Relaxed structures: R-3m NaTmS2(10-14) on Fm-3m CaS(100)

1 cell of NaTmS2(10-14) on 2 of CaS(100), with [1-210] along [011]; the film is strained by +3.2% and +1.2% in the plane and −0.5% along its normal. The learned potential PET-MAD placed the film on the substrate, for up to three pairs of terminations. DFT then relaxed up to 6 Å on each side of the interface, with the rest of the substrate held and the rest of the film rigid, and the same atoms of each slab alone.

The interface (14 Ca, 7 Na, 28 S and 7 Tm atoms), relaxed in r2SCAN+rVV10:
56
Lattice="4.0193 0 0 0 8.0386 0 0 0 50.4" pbc="T T F"
S 2.013 2.008 6.834
S 2.013 6.027 6.834
Ca 0.003 4.017 6.915
Ca 0.003 8.036 6.915
S 0.001 -0.001 9.708
Ca 2.012 2.009 9.674
S 0.001 4.019 9.708
Ca 2.012 6.028 9.674
Ca 0 0 12.531
S 2.01 2.01 12.531
Ca 0 4.019 12.531
S 2.01 6.029 12.531
S 0 0 15.373
Ca 2.01 2.01 15.373
S 0 4.019 15.373
Ca 2.01 6.029 15.373
Ca 0 0 18.215
S 2.01 2.01 18.215
Ca 0 4.019 18.215
S 2.01 6.029 18.215
S 4.017 0.016 21.052
Ca 2.008 2.015 21.056
S 4.017 4.011 21.056
Ca 2.008 6.031 21.053
S 2.006 2.028 23.945
Ca 4.016 4.072 23.899
S 2.006 6.029 23.853
Ca 4.016 7.998 23.889
S 4.014 0.166 26.663
Tm 2.005 1.949 26.684
S 4.014 3.854 26.729
Na 2.005 6.074 26.69
S 2.004 2.115 29.36
Tm 4.014 3.946 29.438
S 2.004 5.803 29.528
Na 4.013 7.985 29.454
S 4.014 3.949 32.113
Na 2.004 1.862 32.205
Tm 2.004 5.881 32.204
S 4.013 7.816 32.297
S 2.005 5.881 34.88
Na 4.014 3.794 34.972
Tm 4.014 7.814 34.971
S 2.003 1.71 35.064
S 4.014 7.814 37.646
Tm 2.004 1.708 37.737
Na 2.004 5.727 37.738
S 4.013 3.643 37.83
S 2.004 1.776 40.478
Tm 4.014 3.648 40.575
S 2.003 5.561 40.572
Na 4.013 7.701 40.573
Tm 2.004 5.747 43.203
S 4.016 3.825 43.301
Na 2.008 1.586 43.364
S 4.016 7.508 43.472

The strained slab of R-3m NaTmS2(10-14) alone (7 Na, 14 S and 7 Tm atoms), relaxed in r2SCAN+rVV10:
28
Lattice="4.0193 0 0 0 8.0386 0 0 0 30.24" pbc="T T F"
S 4.012 0.239 6.704
Na 2.003 6.119 6.786
S 4.011 3.842 6.879
Tm 2.002 1.964 6.991
S 2.002 2.138 9.561
Tm 4.012 4.013 9.566
Na 4.012 7.998 9.551
S 2.002 5.849 9.664
S 4.013 4.002 12.26
Na 2.002 1.915 12.352
Tm 2.002 5.935 12.351
S 4.011 7.87 12.444
S 2.003 5.935 15.027
Na 4.012 3.848 15.119
Tm 4.012 7.868 15.118
S 2.001 1.764 15.211
S 4.013 7.867 17.793
Tm 2.002 1.762 17.884
Na 2.002 5.78 17.885
S 4.011 3.696 17.977
S 2.002 1.83 20.625
Tm 4.012 3.702 20.722
S 2.001 5.614 20.719
Na 4.011 7.754 20.72
Tm 2.002 5.801 23.35
S 4.014 3.879 23.448
Na 2.006 1.64 23.511
S 4.014 7.562 23.619
